Relaxed structures: LaNi2O4

One point defect at a time was put into LaNi2O4: O vacancy; La vacancy. The perfect cell has 28 atoms. Its lattice was held, and the atoms relaxed.

A neutral O vacancy in LaNi2O4 (I41/a), 28-atom cell, spin-polarized, relaxed in r2SCAN:
27
Lattice="2.8971 2.8971 -4.844 2.8971 2.8971 4.844 5.7942 -5.7942 0" pbc="T T T"
O 7.403 -3.825 -2.905
O 4.096 3.838 -2.872
La 2.979 -0.034 -2.403
O 6.668 -1.367 -1.975
O 5.029 1.289 -1.932
Ni 4.171 2.886 -1.278
Ni 7.345 -2.943 -1.248
O 7.899 1.29 -0.472
O 3.77 -1.285 -0.445
O 2.068 1.262 -0.445
La 0.037 0.021 0.014
La 5.866 -0.022 -0.03
O 4.484 -3.723 0.436
O 7.224 -2.085 0.392
O 4.189 2.538 0.546
O 7.132 3.744 0.461
Ni 2.922 -1.42 1.216
Ni 8.715 1.426 1.203
Ni 2.828 1.459 1.252
Ni 8.801 -1.859 1.366
O 4.518 -0.757 1.931
O 7.105 0.819 1.933
La 5.709 -2.819 2.323
O 7.78 -1.599 2.901
O 3.673 1.571 2.921
Ni 4.418 0.013 3.632
Ni 7.18 0.003 3.614

A neutral O vacancy in LaNi2O4 (I41/a), 28-atom cell, spin-polarized, relaxed in PBEsol (doubtful):
27
Lattice="2.8778 2.8778 -4.8119 2.8778 2.8778 4.8119 5.7556 -5.7556 0" pbc="T T T"
O 7.357 -3.801 -2.905
O 4.078 3.754 -2.777
La 2.939 -0.025 -2.355
O 6.645 -1.319 -1.982
O 4.984 1.346 -1.909
Ni 7.237 -2.92 -1.243
Ni 4.155 2.853 -1.217
O 7.837 1.286 -0.477
O 3.777 -1.293 -0.434
O 1.978 1.236 -0.422
La 5.83 -0.005 -0.019
La 5.771 5.735 0.002
O 4.482 -3.723 0.414
O 7.131 -2.059 0.377
O 4.118 2.476 0.528
O 7.08 3.722 0.481
Ni 2.904 -1.387 1.216
Ni 8.672 1.424 1.176
Ni 8.752 -1.823 1.265
Ni 2.782 1.421 1.257
O 4.491 -0.746 1.932
O 7.094 0.831 1.927
La 5.689 -2.801 2.306
O 7.754 -1.597 2.835
O 3.695 1.585 2.887
Ni 4.353 0.022 3.621
Ni 7.219 -0.003 3.581

A neutral La vacancy in LaNi2O4 (I41/a), 28-atom cell, spin-polarized, relaxed in r2SCAN:
{"group": "C2", "cell": {"a": 8.194, "b": 9.688, "c": 8.194, "beta": 90.0}, "sites": [["La", "2a", 0, 0.9982, 0], ["La", "4c", 0.2417, 0.2502, 0.2685], ["Ni", "4c", 0.1122, 0.871, 0.3666], ["Ni", "4c", 0.1178, 0.629, 0.1029], ["Ni", "4c", 0.1295, 0.3798, 0.8699], ["Ni", "4c", 0.1416, 0.1195, 0.6325], ["O", "4c", 0.0303, 0.7084, 0.2846], ["O", "4c", 0.0533, 0.2022, 0.8119], ["O", "4c", 0.0614, 0.4542, 0.1767], ["O", "4c", 0.0703, 0.9523, 0.7127], ["O", "4c", 0.1842, 0.0439, 0.4415], ["O", "4c", 0.192, 0.8004, 0.0317], ["O", "4c", 0.2114, 0.2893, 0.5592], ["O", "4c", 0.2175, 0.5507, 0.9215]]}

A neutral La vacancy in LaNi2O4 (I41/a), 28-atom cell, spin-polarized, relaxed in PBEsol:
{"group": "C2", "cell": {"a": 8.14, "b": 9.624, "c": 8.14, "beta": 90.0}, "sites": [["La", "2a", 0, 0.9989, 0], ["La", "4c", 0.24, 0.251, 0.2718], ["Ni", "4c", 0.1142, 0.8714, 0.3667], ["Ni", "4c", 0.1223, 0.6288, 0.108], ["Ni", "4c", 0.1292, 0.3799, 0.8732], ["Ni", "4c", 0.1384, 0.1197, 0.6335], ["O", "4c", 0.0339, 0.7089, 0.2865], ["O", "4c", 0.0482, 0.2043, 0.816], ["O", "4c", 0.0646, 0.4543, 0.1772], ["O", "4c", 0.0723, 0.9522, 0.7157], ["O", "4c", 0.1848, 0.0414, 0.4396], ["O", "4c", 0.1912, 0.7991, 0.0309], ["O", "4c", 0.2042, 0.2882, 0.557], ["O", "4c", 0.2164, 0.5515, 0.9238]]}
